Relaxed structures: CsK2At3

Films of CsK2At3 were cut with (10-10) or (11-20) faces. Each has the bulk's composition, and bare surfaces. Indices refer to the conventional cell of the ordered crystal (P-3m1). On the cubic axes of the simpler crystal in which K and Cs aren't told apart, (10-10) is of the type {211} and (11-20) is of the type {110}. The in-plane lattice was held at the bulk's, and all atoms relaxed.

CsK2At3 (P-3m1), relaxed in PBEsol:
{"group": "P-3m1", "cell": {"a": 5.214, "c": 12.839}, "sites": [["At", "1b", 0, 0, 0.5], ["At", "2d", "1/3", "2/3", 0.812], ["Cs", "1a", 0, 0, 0], ["K", "2d", "1/3", "2/3", 0.3438]]}

CsK2At3 (P-3m1), relaxed in r2SCAN:
{"group": "P-3m1", "cell": {"a": 5.286, "c": 13.079}, "sites": [["At", "1b", 0, 0, 0.5], ["At", "2d", "1/3", "2/3", 0.8108], ["Cs", "1a", 0, 0, 0], ["K", "2d", "1/3", "2/3", 0.3442]]}

The (10-10) surface of CsK2At3 (P-3m1), 9.0 Å film, relaxed in HSE06:
12
Lattice="5.324 0 0 0 13.1251 0 0 0 20.5274" pbc="T T F"
At 0 10.427 6.499
K 0 5.183 6.908
Cs 2.662 12.661 7.83
At 2.662 6.728 8.285
At 0 2.346 8.999
K 0 8.904 9.624
K 2.662 4.221 10.903
At 2.662 10.779 11.529
At 0 6.397 12.242
Cs 0 0.464 12.697
K 2.662 7.942 13.619
At 2.662 2.698 14.028

The (10-10) surface of CsK2At3 (P-3m1), 9.0 Å film, relaxed in PBEsol:
12
Lattice="5.2143 0 0 0 12.8374 0 0 0 20.5274" pbc="T T F"
At 0 10.055 6.581
K 0 5.224 6.925
Cs 2.607 12.306 7.889
At 2.607 6.694 8.381
At 0 2.288 8.911
K 0 8.743 9.758
K 2.607 4.094 10.77
At 2.607 10.549 11.616
At 0 6.144 12.146
Cs 0 0.531 12.639
K 2.607 7.614 13.602
At 2.607 2.782 13.947

The (10-10) surface of CsK2At3 (P-3m1), 9.0 Å film, relaxed in r2SCAN:
12
Lattice="5.2839 0 0 0 13.0862 0 0 0 20.5274" pbc="T T F"
At 0 10.341 6.503
K 0 5.208 6.874
Cs 2.642 12.617 7.857
At 2.642 6.737 8.309
At 0 2.359 9.001
K 0 8.867 9.649
K 2.642 4.22 10.878
At 2.642 10.728 11.527
At 0 6.349 12.218
Cs 0 0.469 12.671
K 2.642 7.878 13.653
At 2.642 2.745 14.025

The (11-20) surface of CsK2At3 (P-3m1), 10.4 Å film, relaxed in HSE06:
24
Lattice="13.1251 0 0 0 9.2215 0 0 0 20.8227" pbc="T T F"
At 2.511 1.401 6.319
Cs 0 4.611 6.303
At 10.614 7.82 6.319
At 6.563 4.611 6.538
K 8.568 1.589 6.821
K 4.557 7.633 6.821
Cs 0 0 8.883
K 4.411 2.999 8.938
K 8.714 6.223 8.938
At 10.791 3.182 9.058
At 2.334 6.039 9.058
At 6.563 0 9.261
At 6.563 4.611 11.561
At 2.334 1.429 11.764
At 10.791 7.793 11.764
K 8.714 1.612 11.884
Cs 0 4.611 11.939
K 4.411 7.61 11.884
K 4.557 3.022 14.001
K 8.568 6.199 14.001
At 6.563 0 14.285
Cs 0 0 14.52
At 10.614 3.209 14.503
At 2.511 6.012 14.503

The (11-20) surface of CsK2At3 (P-3m1), 10.4 Å film, relaxed in PBEsol:
24
Lattice="12.8374 0 0 0 9.0315 0 0 0 20.8227" pbc="T T F"
At 2.444 1.404 6.394
Cs 0 4.516 6.404
At 10.393 7.627 6.394
At 6.419 4.516 6.597
K 8.387 1.542 6.853
K 4.45 7.49 6.853
Cs 0 0 8.925
K 4.319 2.942 8.973
K 8.518 6.09 8.973
At 10.546 3.109 9.104
At 2.291 5.923 9.104
At 6.419 0 9.293
At 6.419 4.516 11.529
At 2.291 1.407 11.718
At 10.546 7.625 11.718
K 8.518 1.574 11.85
K 4.319 7.457 11.85
Cs 0 4.516 11.897
K 4.45 2.974 13.969
K 8.387 6.057 13.969
At 6.419 0 14.226
Cs 0 0 14.419
At 10.393 3.111 14.429
At 2.444 5.92 14.429

The (11-20) surface of CsK2At3 (P-3m1), 10.4 Å film, relaxed in r2SCAN:
24
Lattice="13.0862 0 0 0 9.152 0 0 0 20.8227" pbc="T T F"
At 2.516 1.406 6.341
Cs 0 4.576 6.304
At 10.57 7.746 6.341
At 6.543 4.576 6.562
K 8.538 1.572 6.806
K 4.548 7.58 6.806
Cs 0 0 8.906
K 4.407 2.976 8.97
K 8.679 6.176 8.97
At 10.737 3.155 9.078
At 2.349 5.997 9.078
At 6.543 0 9.268
At 6.543 4.576 11.555
At 2.349 1.421 11.744
At 10.737 7.731 11.744
K 8.679 1.6 11.853
Cs 0 4.576 11.917
K 4.407 7.552 11.853
K 4.548 3.004 14.016
K 8.538 6.148 14.016
At 6.543 0 14.261
Cs 0 0 14.519
At 10.57 3.17 14.482
At 2.516 5.982 14.482
